Relaxed structures from a DFT study of Si substituting for W at the coincidence interface of tetragonal WSi2(110) with Si-terminated 3C-SiC(111)

They can include metastable forms and reference structures, such as a clean host or a free molecule. Learned potentials proposed many of the starting structures, and made any amorphous part.

A periodic cell (Si55W26), relaxed in r2SCAN:
81
Lattice="9.6348 0 0 0 9.6348 0 4.8174 4.8174 11.7056" pbc="T T T"
W 3.199 0.003 -0.001
W 0.001 3.202 0.001
W 3.228 3.231 0
W 6.404 3.216 0
W 3.213 6.407 0
W 6.398 6.401 0
W 9.62 6.375 0
W 6.373 9.622 0.001
Si 4.814 1.619 1.302
Si 7.974 1.606 1.273
Si 1.704 1.708 1.34
Si 1.617 4.818 1.302
Si 4.822 4.824 1.304
Si 8.002 4.809 1.298
Si 1.602 7.979 1.271
Si 4.805 8.005 1.298
Si 8.013 8.017 1.252
Si 3.232 3.236 2.635
Si 6.418 3.208 2.618
Si 9.625 3.222 2.616
Si 3.205 6.421 2.617
Si 6.427 6.43 2.61
Si 9.62 6.406 2.61
Si 3.219 9.628 2.615
Si 6.402 9.623 2.611
Si 9.633 9.636 2.587
W 1.612 1.615 3.895
W 8.022 1.598 3.881
W 4.816 4.819 3.919
W 8.021 4.811 3.907
W 11.239 4.815 3.91
W 4.807 8.024 3.907
W 8.024 8.027 3.881
W 11.23 8.025 3.88
W 4.811 11.242 3.91
Si 3.206 3.21 5.21
Si 6.42 3.206 5.202
Si 9.629 3.208 5.19
Si 3.203 6.423 5.202
Si 6.424 6.428 5.196
Si 9.63 6.421 5.186
Si 3.206 9.632 5.19
Si 6.418 9.633 5.186
Si 9.634 9.637 5.175
Si 4.817 4.82 6.53
Si 8.023 4.815 6.516
Si 11.235 4.815 6.519
Si 4.812 8.026 6.516
Si 8.025 8.027 6.495
Si 11.237 8.024 6.504
Si 4.812 11.239 6.52
Si 8.021 11.24 6.503
Si 11.242 11.244 6.51
W 6.43 6.433 7.81
W 9.63 6.425 7.795
W 12.84 6.416 7.826
W 6.422 9.632 7.795
W 9.634 9.637 7.787
W 12.839 9.627 7.799
W 6.413 12.842 7.825
W 9.626 12.841 7.799
W 12.842 12.845 7.825
Si 4.817 4.82 9.118
Si 8.037 4.811 9.09
Si 11.221 4.806 9.096
Si 4.808 8.039 9.09
Si 11.236 8.025 9.089
Si 8.051 8.053 9.07
Si 4.803 11.223 9.096
Si 8.023 11.238 9.088
Si 11.245 11.247 9.096
Si 9.633 6.437 10.404
Si 12.793 6.423 10.435
Si 6.523 6.525 10.364
Si 6.434 9.634 10.404
Si 9.639 9.642 10.402
Si 12.82 9.625 10.408
Si 6.422 12.794 10.433
Si 9.624 12.822 10.408
Si 12.832 12.833 10.455
Si 5.107 5.107 11.702

A periodic cell (C36Si85W23), relaxed in r2SCAN with the first 30 atoms held:
144
Lattice="9.0288 0 0 4.4595 7.8506 0 -0.4558 -0.2653 24.1476" pbc="T T T"
Si -0.055 -0.036 20.827
Si 7.448 2.585 20.827
Si 1.467 2.605 20.884
Si 4.468 2.589 20.877
Si 2.936 5.221 20.877
Si 5.922 5.197 20.877
Si 2.953 -0.04 21.004
Si 5.972 -0.029 20.993
Si 8.93 5.203 21.004
C 8.975 1.719 21.373
C 4.418 4.322 21.438
C 2.96 1.753 21.627
C 5.986 1.76 21.574
C 7.391 4.273 21.568
C 10.493 4.323 21.627
C 5.844 6.931 21.568
C 8.92 6.942 21.581
C 11.993 6.951 21.574
Si 8.912 1.683 23.246
Si 4.374 4.296 23.319
Si 4.36 1.635 23.593
W 6.633 2.965 23.634
Si 11.082 5.598 23.593
W 4.332 6.918 23.634
Si 2.108 0.339 23.692
Si 6.671 0.378 23.738
W 2.113 2.98 23.669
Si 8.842 4.28 23.692
Si 6.616 5.601 23.697
W 8.863 6.909 23.809
Si 1.441 -0.017 1.743
Si 1.464 2.603 1.689
Si 5.968 2.615 1.721
Si 3.687 3.897 1.682
Si 8.203 3.876 1.743
Si 3.699 6.513 1.721
Si 5.987 -0.02 1.8
W 3.719 1.286 1.806
W 8.235 1.288 1.809
W 5.944 5.21 1.791
W 10.462 5.214 1.806
Si 8.193 6.519 1.805
Si 2.612 0.644 4.02
Si 7.135 0.649 4.005
Si 4.842 1.945 4.02
Si 9.362 1.945 4.01
W 2.587 3.256 4.046
Si 4.837 4.566 4.014
Si 9.357 4.568 4.02
Si 7.062 5.861 4.016
Si 11.589 5.865 4.02
W 7.097 3.259 4.052
W 4.816 7.177 4.052
W 9.329 7.181 4.068
Si 1.486 -0.015 6.288
Si 5.99 -0.017 6.28
W 3.737 1.303 6.321
W 8.253 1.3 6.299
Si 1.489 2.618 6.268
Si 5.987 2.611 6.292
Si 3.7 3.905 6.303
Si 8.227 3.916 6.287
W 5.964 5.222 6.328
W 10.485 5.222 6.321
Si 3.705 6.532 6.292
Si 8.228 6.541 6.306
Si 7.112 0.638 8.475
Si 9.4 1.969 8.46
Si 4.829 4.563 8.54
Si 7.118 5.896 8.533
Si 2.632 0.655 8.588
Si 4.865 1.959 8.617
W 2.566 3.246 8.607
W 7.138 3.228 8.587
Si 9.375 4.583 8.586
Si 11.611 5.88 8.617
W 4.808 7.231 8.589
W 9.377 7.21 8.577
Si 8.266 1.294 10.553
W 5.983 5.235 10.64
Si 1.611 -0.107 10.807
Si 3.731 3.922 10.808
Si 8.21 4.073 10.802
Si 8.226 6.541 10.825
W 3.757 1.296 10.852
W 10.488 5.244 10.852
Si 3.827 6.52 10.947
Si 5.987 -0.019 11.026
Si 1.461 2.602 11.045
Si 6.045 2.725 10.952
Si 5.927 5.2 13.178
Si -0.073 -0.1 13.296
Si 3.002 0.023 13.317
Si 4.363 2.499 13.273
Si 7.382 2.598 13.298
Si 2.808 5.173 13.274
Si 9.01 5.212 13.316
Si 5.963 -0.035 13.384
Si 1.406 2.568 13.399
C 4.393 4.306 13.837
C 8.893 1.671 13.894
C 7.445 4.346 13.906
C 5.935 6.941 13.907
C 5.91 1.71 13.979
C 8.925 6.944 13.996
C 11.915 6.908 13.978
C 2.893 1.709 14.067
C 10.423 4.286 14.066
Si 8.93 1.692 15.844
Si 4.409 4.316 15.771
Si 7.437 4.332 15.82
Si 5.919 6.941 15.821
Si 2.926 1.709 15.912
Si 5.927 1.707 15.861
Si 10.438 4.314 15.912
Si 8.917 6.94 15.879
Si 11.92 6.925 15.861
C 5.92 3.462 16.44
C 4.413 6.051 16.441
C 1.417 0.826 16.488
C 4.439 0.826 16.527
C 7.433 0.821 16.477
C 8.925 3.438 16.488
C 2.936 3.459 16.504
C 7.418 6.067 16.497
C 10.418 6.066 16.527
Si 5.93 3.459 18.338
Si 4.415 6.062 18.338
Si 1.435 0.836 18.377
Si 4.447 0.821 18.418
Si 7.446 0.829 18.364
Si 8.943 3.45 18.377
Si 2.94 3.461 18.373
Si 7.426 6.073 18.403
Si 10.418 6.075 18.418
C -0.07 -0.048 18.957
C 1.442 2.59 18.995
C 4.44 2.571 19.001
C 7.431 2.578 18.956
C 2.907 5.205 19.001
C 5.921 5.196 18.991
C 2.929 -0.033 19.068
C 5.964 -0.033 19.07
C 8.926 5.178 19.067

A periodic cell (C36Si85W23), relaxed in r2SCAN with the first 30 atoms held:
144
Lattice="9.0288 0 0 4.4595 7.8506 0 -0.4558 -0.2653 24.1476" pbc="T T T"
Si -0.055 -0.036 20.827
Si 7.448 2.585 20.827
Si 1.467 2.605 20.884
Si 4.468 2.589 20.877
Si 2.936 5.221 20.877
Si 5.922 5.197 20.877
Si 2.953 -0.04 21.004
Si 5.972 -0.029 20.993
Si 8.93 5.203 21.004
C 8.975 1.719 21.373
C 4.418 4.322 21.438
C 2.96 1.753 21.627
C 5.986 1.76 21.574
C 7.391 4.273 21.568
C 10.493 4.323 21.627
C 5.844 6.931 21.568
C 8.92 6.942 21.581
C 11.993 6.951 21.574
Si 8.912 1.683 23.246
Si 4.374 4.296 23.319
Si 4.36 1.635 23.593
W 6.633 2.965 23.634
Si 11.082 5.598 23.593
W 4.332 6.918 23.634
Si 2.108 0.339 23.692
Si 6.671 0.378 23.738
W 2.113 2.98 23.669
Si 8.842 4.28 23.692
Si 6.616 5.601 23.697
W 8.863 6.909 23.809
Si 1.462 2.542 1.684
Si 5.968 2.552 1.718
Si 3.686 3.836 1.687
Si 8.206 3.813 1.737
Si 3.699 6.452 1.714
Si 5.902 7.773 1.741
W 3.716 1.227 1.805
W 8.234 1.223 1.815
W 5.942 5.148 1.785
W 10.459 5.154 1.799
Si 8.195 6.459 1.803
Si 10.449 7.771 1.806
Si 2.607 0.526 4.018
Si 7.131 0.532 4.021
Si 4.84 1.825 4.021
Si 9.36 1.825 4.028
W 2.58 3.138 4.044
W 7.092 3.141 4.037
Si 4.835 4.45 4.006
Si 9.355 4.451 4.002
Si 7.062 5.747 4.015
Si 11.588 5.751 4.006
W 4.814 7.063 4.043
W 9.326 7.065 4.068
W 3.732 1.123 6.325
W 8.246 1.131 6.3
Si 1.474 2.435 6.286
Si 5.987 2.435 6.283
Si 3.704 3.737 6.279
Si 8.214 3.734 6.257
W 5.965 5.047 6.294
W 10.477 5.059 6.298
Si 3.712 6.374 6.264
Si 8.217 6.37 6.3
Si 5.932 7.662 6.312
Si 10.456 7.668 6.318
Si 9.335 4.342 8.444
W 7.127 3.049 8.531
Si 4.831 4.358 8.523
Si 11.635 5.68 8.498
W 4.814 6.961 8.535
Si 2.622 0.431 8.588
Si 7.147 0.417 8.626
Si 4.864 1.728 8.561
Si 9.377 1.718 8.6
W 2.571 3.058 8.576
Si 7.102 5.675 8.572
W 9.365 6.946 8.639
Si 10.552 4.821 10.507
W 5.965 4.979 10.666
Si 5.949 7.568 10.748
W 8.277 1.039 10.793
W 3.719 1.059 10.802
Si 5.997 2.376 10.762
Si 3.844 3.563 10.809
Si 8.129 3.608 10.824
Si 5.98 -0.099 11.032
Si 1.517 2.258 11.029
Si 3.707 6.22 11.139
Si 8.199 6.295 11.051
Si 5.946 5.298 13.195
Si -0.078 0.156 13.279
Si 3.036 0.165 13.291
Si 4.396 2.666 13.303
Si 7.509 2.673 13.306
Si 2.99 5.43 13.337
Si 8.927 5.433 13.319
Si 5.982 0.045 13.391
Si 1.46 2.733 13.372
C 5.94 7.082 13.85
C 5.96 1.835 13.903
C 4.445 4.433 13.919
C 7.47 4.444 13.914
C 10.47 4.523 13.87
C 8.999 1.866 14.028
C 2.934 1.859 14.052
C 8.931 7.108 14.063
C 11.966 7.117 14.058
Si 5.961 1.812 15.844
Si 4.443 4.421 15.811
Si 7.464 4.43 15.827
Si 10.466 4.457 15.834
Si 5.938 7.049 15.794
Si 2.953 1.817 15.902
Si 8.985 1.821 15.892
Si 8.936 7.055 15.905
Si 11.954 7.059 15.898
C 1.458 0.92 16.5
C 4.467 0.939 16.529
C 7.466 0.947 16.5
C 2.941 3.57 16.48
C 5.951 3.553 16.452
C 8.973 3.57 16.486
C 4.442 6.157 16.455
C 7.432 6.165 16.493
C 10.445 6.176 16.525
Si 5.949 3.514 18.344
Si 4.433 6.125 18.343
Si 1.457 0.89 18.381
Si 4.463 0.887 18.418
Si 7.462 0.899 18.373
Si 2.943 3.526 18.362
Si 8.968 3.526 18.377
Si 7.436 6.132 18.402
Si 10.433 6.134 18.417
C -0.055 0.008 18.96
C 1.456 2.643 18.996
C 4.448 2.631 18.997
C 7.454 2.641 18.962
C 5.934 5.247 18.996
C 2.92 5.26 19.001
C 2.948 0.019 19.071
C 5.978 0.023 19.071
C 8.939 5.239 19.072

A periodic cell (C36Si85W23), relaxed in r2SCAN with the first 30 atoms held:
144
Lattice="9.0288 0 0 4.4595 7.8506 0 -0.4558 -0.2653 24.1476" pbc="T T T"
Si -0.055 -0.036 20.827
Si 7.448 2.585 20.827
Si 1.467 2.605 20.884
Si 4.468 2.589 20.877
Si 2.936 5.221 20.877
Si 5.922 5.197 20.877
Si 2.953 -0.04 21.004
Si 5.972 -0.029 20.993
Si 8.93 5.203 21.004
C 8.975 1.719 21.373
C 4.418 4.322 21.438
C 2.96 1.753 21.627
C 5.986 1.76 21.574
C 7.391 4.273 21.568
C 10.493 4.323 21.627
C 5.844 6.931 21.568
C 8.92 6.942 21.581
C 11.993 6.951 21.574
Si 8.912 1.683 23.246
Si 4.374 4.296 23.319
Si 4.36 1.635 23.593
W 6.633 2.965 23.634
Si 11.082 5.598 23.593
W 4.332 6.918 23.634
Si 2.108 0.339 23.692
Si 6.671 0.378 23.738
W 2.113 2.98 23.669
Si 8.842 4.28 23.692
Si 6.616 5.601 23.697
W 8.863 6.909 23.809
Si 1.455 2.596 1.692
Si 5.961 2.608 1.722
Si 3.679 3.89 1.686
Si 8.197 3.87 1.743
Si 3.692 6.508 1.722
Si 5.893 7.829 1.744
W 3.711 1.28 1.806
W 8.227 1.282 1.816
W 5.937 5.205 1.791
W 10.454 5.208 1.805
Si 8.188 6.515 1.806
Si 10.441 7.826 1.807
Si 2.596 0.633 4.022
Si 7.122 0.638 4.026
Si 4.829 1.933 4.019
Si 9.346 1.932 4.03
W 2.571 3.244 4.048
W 7.085 3.242 4.05
Si 4.825 4.556 4.011
Si 9.343 4.556 4.019
Si 7.049 5.851 4.014
Si 11.577 5.857 4.019
W 4.798 7.17 4.052
W 9.315 7.17 4.072
Si 1.459 -0.033 6.295
Si 5.975 -0.031 6.311
W 3.717 1.278 6.311
W 8.233 1.282 6.348
Si 1.461 2.596 6.284
Si 5.97 2.589 6.288
Si 3.682 3.89 6.295
Si 8.207 3.895 6.284
W 5.944 5.206 6.303
W 10.46 5.213 6.308
Si 3.685 6.522 6.296
Si 8.2 6.52 6.31
W 2.594 3.257 8.548
Si 4.828 4.54 8.503
Si 9.365 4.558 8.535
Si 2.607 0.649 8.55
Si 7.102 0.624 8.63
Si 4.849 1.931 8.586
Si 9.375 1.941 8.605
W 7.095 3.243 8.553
Si 7.06 5.838 8.57
Si 11.579 5.871 8.593
W 4.813 7.151 8.586
W 9.304 7.162 8.591
Si 1.446 0.202 10.723
Si 8.379 3.776 10.683
W 3.715 1.299 10.82
W 8.221 1.279 10.798
Si 6.013 2.604 10.844
Si 3.574 3.864 10.81
W 10.423 5.221 10.823
Si 5.723 5.265 10.806
Si 8.197 6.544 10.809
Si 3.633 6.587 10.88
Si 5.96 -0.007 11.035
Si 1.47 2.623 11.218
Si 4.39 2.49 13.24
Si 2.804 5.208 13.245
Si 5.935 5.21 13.23
Si -0.098 0.026 13.254
Si 3.035 0.062 13.277
Si 7.473 2.526 13.257
Si 9.058 5.229 13.27
Si 5.974 -0.021 13.377
Si 1.43 2.588 13.508
C 4.4 4.316 13.774
C 7.475 4.334 13.806
C 5.933 6.982 13.813
C 5.944 1.727 13.957
C 11.939 6.94 13.956
C 8.936 6.955 13.98
C 2.94 1.722 14.095
C 8.946 1.708 14.058
C 10.45 4.327 14.098
Si 5.949 1.716 15.843
Si 4.423 4.329 15.757
Si 7.46 4.338 15.788
Si 11.934 6.946 15.843
Si 5.93 6.965 15.789
Si 2.956 1.716 15.927
Si 8.952 1.71 15.911
Si 10.455 4.343 15.929
Si 8.934 6.954 15.863
C 5.938 3.476 16.414
C 4.43 6.066 16.415
C 1.445 0.831 16.506
C 4.466 0.833 16.53
C 7.443 0.831 16.495
C 2.956 3.474 16.502
C 8.939 3.467 16.507
C 7.426 6.076 16.46
C 10.434 6.091 16.531
Si 5.941 3.466 18.326
Si 4.424 6.072 18.327
Si 1.45 0.836 18.385
Si 4.462 0.826 18.419
Si 7.45 0.833 18.37
Si 2.952 3.47 18.373
Si 8.948 3.467 18.385
Si 7.433 6.079 18.388
Si 10.427 6.089 18.419
C -0.061 -0.043 18.956
C 1.451 2.597 18.992
C 4.451 2.578 18.997
C 7.438 2.586 18.957
C 2.916 5.214 18.997
C 5.928 5.202 18.982
C 2.942 -0.03 19.067
C 5.972 -0.027 19.081
C 8.932 5.191 19.068

A periodic cell (C36Si85W23), relaxed in r2SCAN with the first 30 atoms held:
144
Lattice="9.0288 0 0 4.4595 7.8506 0 -0.4558 -0.2653 24.1476" pbc="T T T"
Si -0.055 -0.036 20.827
Si 7.448 2.585 20.827
Si 1.467 2.605 20.884
Si 4.468 2.589 20.877
Si 2.936 5.221 20.877
Si 5.922 5.197 20.877
Si 2.953 -0.04 21.004
Si 5.972 -0.029 20.993
Si 8.93 5.203 21.004
C 8.975 1.719 21.373
C 4.418 4.322 21.438
C 2.96 1.753 21.627
C 5.986 1.76 21.574
C 7.391 4.273 21.568
C 10.493 4.323 21.627
C 5.844 6.931 21.568
C 8.92 6.942 21.581
C 11.993 6.951 21.574
Si 8.912 1.683 23.246
Si 4.374 4.296 23.319
Si 4.36 1.635 23.593
W 6.633 2.965 23.634
Si 11.082 5.598 23.593
W 4.332 6.918 23.634
Si 2.108 0.339 23.692
Si 6.671 0.378 23.738
W 2.113 2.98 23.669
Si 8.842 4.28 23.692
Si 6.616 5.601 23.697
W 8.863 6.909 23.809
Si 1.454 2.596 1.674
Si 5.96 2.607 1.715
Si 3.679 3.892 1.669
Si 8.195 3.872 1.737
Si 3.689 6.51 1.715
Si 5.893 7.828 1.737
W 3.713 1.276 1.807
W 8.223 1.281 1.812
W 5.938 5.206 1.787
W 10.45 5.212 1.807
Si 8.188 6.516 1.804
Si 10.438 7.825 1.805
Si 2.592 0.631 4.008
Si 7.12 0.639 4.024
Si 4.831 1.933 4.012
Si 9.334 1.927 3.999
W 2.567 3.245 4.017
W 7.082 3.246 4.046
Si 4.829 4.561 3.979
Si 9.336 4.557 4.008
Si 7.048 5.852 4.017
Si 11.574 5.861 4.012
W 4.798 7.169 4.046
W 9.315 7.171 4.1
Si 1.426 2.579 6.159
Si 3.71 3.909 6.155
Si 1.461 -0.034 6.297
Si 5.978 -0.025 6.328
W 3.69 1.323 6.338
W 8.243 1.292 6.311
Si 5.971 2.586 6.296
Si 8.199 3.901 6.297
W 5.929 5.201 6.286
W 10.48 5.169 6.338
Si 3.677 6.529 6.296
Si 8.199 6.522 6.316
Si 2.556 3.244 8.292
W 7.078 3.239 8.531
Si 4.814 4.552 8.511
W 4.791 7.168 8.531
Si 2.628 0.581 8.629
Si 4.858 1.868 8.63
Si 9.329 1.924 8.624
Si 9.31 4.612 8.629
Si 7.062 5.86 8.554
Si 11.531 5.918 8.63
W 9.317 7.172 8.553
Si 7.116 0.637 8.651
W 5.897 5.182 10.639
W 3.703 1.258 10.839
W 8.242 1.291 10.809
W 10.432 5.21 10.837
Si 1.466 -0.024 10.851
Si 5.96 2.621 10.865
Si 3.62 3.855 10.866
Si 8.211 3.899 10.851
Si 3.702 6.5 10.865
Si 8.154 6.495 10.851
Si 5.986 -0.023 11.021
Si 1.451 2.594 11.217
Si 5.936 5.206 13.168
Si -0.077 0.03 13.29
Si 3.021 0.045 13.301
Si 4.396 2.516 13.289
Si 7.495 2.534 13.291
Si 2.837 5.195 13.289
Si 9.038 5.219 13.301
Si 5.973 -0.028 13.373
Si 1.442 2.59 13.505
C 4.411 4.318 13.848
C 7.471 4.331 13.863
C 5.933 6.972 13.862
C 5.954 1.722 13.958
C 11.945 6.942 13.957
C 8.938 6.953 13.992
C 2.947 1.716 14.102
C 8.962 1.712 14.077
C 10.454 4.33 14.101
Si 4.424 4.326 15.778
Si 7.461 4.335 15.8
Si 5.932 6.962 15.8
Si 2.958 1.713 15.938
Si 5.953 1.716 15.852
Si 8.962 1.712 15.925
Si 10.457 4.341 15.938
Si 11.939 6.944 15.851
Si 8.935 6.951 15.872
C 5.94 3.471 16.434
C 4.43 6.066 16.434
C 1.45 0.829 16.524
C 4.47 0.832 16.538
C 7.448 0.83 16.5
C 2.953 3.47 16.518
C 8.944 3.467 16.524
C 7.43 6.075 16.477
C 10.437 6.091 16.538
Si 5.942 3.464 18.332
Si 4.425 6.071 18.332
Si 1.453 0.836 18.393
Si 4.463 0.825 18.423
Si 7.452 0.833 18.373
Si 2.95 3.467 18.381
Si 8.951 3.466 18.393
Si 7.435 6.078 18.393
Si 10.428 6.088 18.423
C -0.06 -0.043 18.964
C 1.451 2.595 19.005
C 4.452 2.577 19.004
C 7.439 2.584 18.964
C 2.917 5.213 19.004
C 5.929 5.202 18.99
C 2.944 -0.031 19.076
C 5.974 -0.027 19.087
C 8.934 5.191 19.076

A periodic cell (C36Si85W23), relaxed in r2SCAN with the first 30 atoms held:
144
Lattice="9.0288 0 0 4.4595 7.8506 0 -0.4558 -0.2653 24.1476" pbc="T T T"
Si -0.055 -0.036 20.827
Si 7.448 2.585 20.827
Si 1.467 2.605 20.884
Si 4.468 2.589 20.877
Si 2.936 5.221 20.877
Si 5.922 5.197 20.877
Si 2.953 -0.04 21.004
Si 5.972 -0.029 20.993
Si 8.93 5.203 21.004
C 8.975 1.719 21.373
C 4.418 4.322 21.438
C 2.96 1.753 21.627
C 5.986 1.76 21.574
C 7.391 4.273 21.568
C 10.493 4.323 21.627
C 5.844 6.931 21.568
C 8.92 6.942 21.581
C 11.993 6.951 21.574
Si 8.912 1.683 23.246
Si 4.374 4.296 23.319
Si 4.36 1.635 23.593
W 6.633 2.965 23.634
Si 11.082 5.598 23.593
W 4.332 6.918 23.634
Si 2.108 0.339 23.692
Si 6.671 0.378 23.738
W 2.113 2.98 23.669
Si 8.842 4.28 23.692
Si 6.616 5.601 23.697
W 8.863 6.909 23.809
Si 1.453 2.596 1.686
Si 5.956 2.608 1.713
Si 3.675 3.889 1.683
Si 8.195 3.869 1.735
Si 3.687 6.506 1.713
Si 5.89 7.829 1.735
W 3.704 1.285 1.794
W 8.225 1.282 1.81
W 5.931 5.202 1.784
W 10.454 5.201 1.794
Si 8.183 6.513 1.796
Si 10.438 7.826 1.796
Si 2.587 0.629 3.999
Si 7.107 0.632 4.021
Si 4.825 1.93 4
Si 9.334 1.928 4.024
W 7.075 3.243 4.032
Si 4.82 4.556 4.005
Si 9.332 4.554 3.999
Si 7.049 5.853 4.011
Si 11.568 5.857 4
W 4.793 7.165 4.032
W 9.308 7.168 4.028
W 2.562 3.242 4.064
Si 5.924 -0.056 6.284
Si 1.452 -0.031 6.269
W 3.705 1.281 6.293
W 8.195 1.265 6.31
Si 1.434 2.585 6.296
Si 5.96 2.588 6.266
Si 3.683 3.894 6.288
Si 8.197 3.893 6.269
W 5.956 5.217 6.292
W 10.45 5.204 6.293
Si 3.672 6.52 6.266
Si 8.23 6.541 6.268
Si 2.587 0.672 8.535
Si 4.796 1.956 8.548
W 7.083 3.242 8.52
Si 4.808 4.549 8.51
Si 9.369 4.532 8.535
Si 11.576 5.82 8.548
Si 7.083 5.873 8.534
W 4.795 7.173 8.52
Si 7.121 0.64 8.622
Si 9.343 1.933 8.607
W 2.56 3.24 8.57
Si 9.331 7.182 9.243
W 5.955 5.217 10.647
Si 1.45 -0.015 10.78
W 3.767 1.235 10.792
W 8.225 1.283 10.805
Si 5.963 2.634 10.835
Si 3.672 3.888 10.816
Si 8.21 3.883 10.78
W 10.441 5.281 10.792
Si 3.713 6.499 10.834
Si 1.459 2.599 11.066
Si 6.082 0.035 11.202
Si 8.051 6.437 11.174
Si 5.944 5.21 13.179
Si -0.063 0.037 13.281
Si 3.037 0.013 13.341
Si 4.42 2.526 13.269
Si 7.507 2.543 13.281
Si 2.858 5.21 13.269
Si 9.018 5.249 13.341
Si 1.455 2.597 13.431
Si 5.988 -0.019 13.468
C 4.42 4.323 13.844
C 7.474 4.335 13.878
C 5.939 6.973 13.878
C 5.968 1.745 13.98
C 8.988 1.727 14.049
C 11.972 6.943 13.98
C 2.955 1.722 14.053
C 10.463 4.334 14.053
C 8.953 6.962 14.062
Si 4.436 4.332 15.776
Si 7.465 4.34 15.812
Si 5.938 6.963 15.812
Si 2.964 1.719 15.914
Si 5.963 1.731 15.865
Si 8.979 1.722 15.909
Si 10.465 4.343 15.914
Si 11.957 6.945 15.865
Si 8.943 6.956 15.918
C 5.946 3.481 16.445
C 4.442 6.066 16.445
C 1.462 0.836 16.513
C 4.474 0.846 16.541
C 7.463 0.839 16.494
C 2.959 3.473 16.498
C 8.956 3.473 16.513
C 7.434 6.078 16.494
C 10.452 6.088 16.541
Si 5.947 3.47 18.34
Si 4.432 6.072 18.34
Si 1.459 0.841 18.389
Si 4.465 0.833 18.426
Si 7.46 0.838 18.372
Si 2.953 3.469 18.373
Si 8.959 3.469 18.389
Si 7.438 6.08 18.404
Si 10.436 6.086 18.426
C -0.053 -0.04 18.96
C 1.456 2.598 19
C 4.454 2.582 19.003
C 7.446 2.588 18.96
C 2.923 5.212 19.003
C 5.934 5.204 18.996
C 2.948 -0.027 19.075
C 5.979 -0.024 19.079
C 8.939 5.192 19.075

A periodic cell (C36Si85W23), relaxed in r2SCAN with the first 30 atoms held:
144
Lattice="9.0288 0 0 4.4595 7.8506 0 -0.4558 -0.2653 24.1476" pbc="T T T"
Si -0.055 -0.036 20.827
Si 7.448 2.585 20.827
Si 1.467 2.605 20.884
Si 4.468 2.589 20.877
Si 2.936 5.221 20.877
Si 5.922 5.197 20.877
Si 2.953 -0.04 21.004
Si 5.972 -0.029 20.993
Si 8.93 5.203 21.004
C 8.975 1.719 21.373
C 4.418 4.322 21.438
C 2.96 1.753 21.627
C 5.986 1.76 21.574
C 7.391 4.273 21.568
C 10.493 4.323 21.627
C 5.844 6.931 21.568
C 8.92 6.942 21.581
C 11.993 6.951 21.574
Si 8.912 1.683 23.246
Si 4.374 4.296 23.319
Si 4.36 1.635 23.593
W 6.633 2.965 23.634
Si 11.082 5.598 23.593
W 4.332 6.918 23.634
Si 2.108 0.339 23.692
Si 6.671 0.378 23.738
W 2.113 2.98 23.669
Si 8.842 4.28 23.692
Si 6.616 5.601 23.697
W 8.863 6.909 23.809
Si 1.456 2.59 1.686
Si 5.964 2.602 1.723
Si 3.682 3.883 1.684
Si 8.198 3.863 1.745
Si 3.694 6.503 1.714
Si 5.893 7.822 1.736
W 3.713 1.275 1.809
W 8.225 1.28 1.816
W 5.941 5.193 1.791
W 10.455 5.201 1.808
Si 8.189 6.506 1.804
Si 10.443 7.821 1.802
Si 2.6 0.621 4.015
Si 7.124 0.624 4.016
Si 4.829 1.918 4.027
Si 9.355 1.921 4.022
W 2.575 3.232 4.045
Si 4.825 4.54 4.004
Si 9.35 4.545 4.024
Si 7.052 5.836 4.011
Si 11.578 5.843 4.016
W 4.806 7.151 4.033
W 7.086 3.235 4.085
W 9.319 7.157 4.067
Si 1.448 -0.036 6.246
Si 3.687 6.523 6.243
Si 5.992 -0.042 6.307
W 3.699 1.252 6.317
W 8.242 1.259 6.313
Si 1.456 2.574 6.295
Si 5.971 2.555 6.306
Si 3.679 3.867 6.286
Si 8.23 3.872 6.306
W 5.934 5.213 6.338
W 10.486 5.201 6.317
Si 8.217 6.508 6.291
W 7.104 3.209 8.533
Si 4.845 4.328 8.521
Si 7.241 5.724 8.526
Si 5.026 6.763 8.523
Si 2.621 0.605 8.614
Si 7.16 0.623 8.635
Si 4.861 1.843 8.605
Si 9.334 1.882 8.63
W 2.575 3.19 8.559
Si 9.398 4.486 8.6
Si 11.58 5.822 8.621
W 9.357 7.14 8.557
W 5.925 5.231 10.586
W 3.702 1.243 10.823
W 8.235 1.254 10.819
Si 5.965 2.611 10.823
Si 3.684 3.868 10.84
Si 8.218 3.897 10.805
W 10.488 5.218 10.824
Si 8.187 6.494 10.843
Si 1.439 -0.009 10.896
Si 3.708 6.53 10.932
Si 5.976 -0.028 11.049
Si 1.452 2.596 11.136
Si 5.936 5.226 13.153
Si -0.09 0.038 13.302
Si 3.004 0.057 13.294
Si 4.39 2.529 13.27
Si 7.478 2.555 13.28
Si 2.849 5.229 13.281
Si 9.033 5.239 13.291
Si 5.966 -0.012 13.383
Si 1.437 2.613 13.463
C 4.414 4.334 13.832
C 7.467 4.348 13.849
C 5.923 6.982 13.865
C 5.944 1.741 13.956
C 8.924 6.968 13.987
C 11.933 6.961 13.984
C 2.933 1.735 14.076
C 8.957 1.737 14.052
C 10.456 4.349 14.074
Si 5.948 1.73 15.848
Si 4.426 4.339 15.768
Si 7.457 4.348 15.794
Si 5.925 6.97 15.801
Si 2.95 1.728 15.921
Si 8.958 1.727 15.911
Si 10.456 4.354 15.921
Si 8.927 6.961 15.869
Si 11.932 6.957 15.861
C 5.938 3.484 16.43
C 4.425 6.075 16.436
C 1.445 0.842 16.512
C 4.462 0.844 16.527
C 7.446 0.847 16.497
C 2.952 3.482 16.506
C 8.943 3.48 16.511
C 7.424 6.085 16.476
C 10.43 6.1 16.535
Si 5.941 3.471 18.331
Si 4.423 6.077 18.333
Si 1.45 0.844 18.387
Si 4.459 0.832 18.417
Si 7.451 0.842 18.371
Si 2.949 3.475 18.373
Si 8.951 3.473 18.387
Si 7.432 6.084 18.392
Si 10.424 6.093 18.421
C -0.061 -0.037 18.961
C 1.451 2.602 19
C 4.45 2.583 19
C 7.439 2.592 18.961
C 2.914 5.218 19.002
C 5.927 5.207 18.99
C 2.942 -0.025 19.072
C 5.972 -0.021 19.081
C 8.931 5.196 19.075
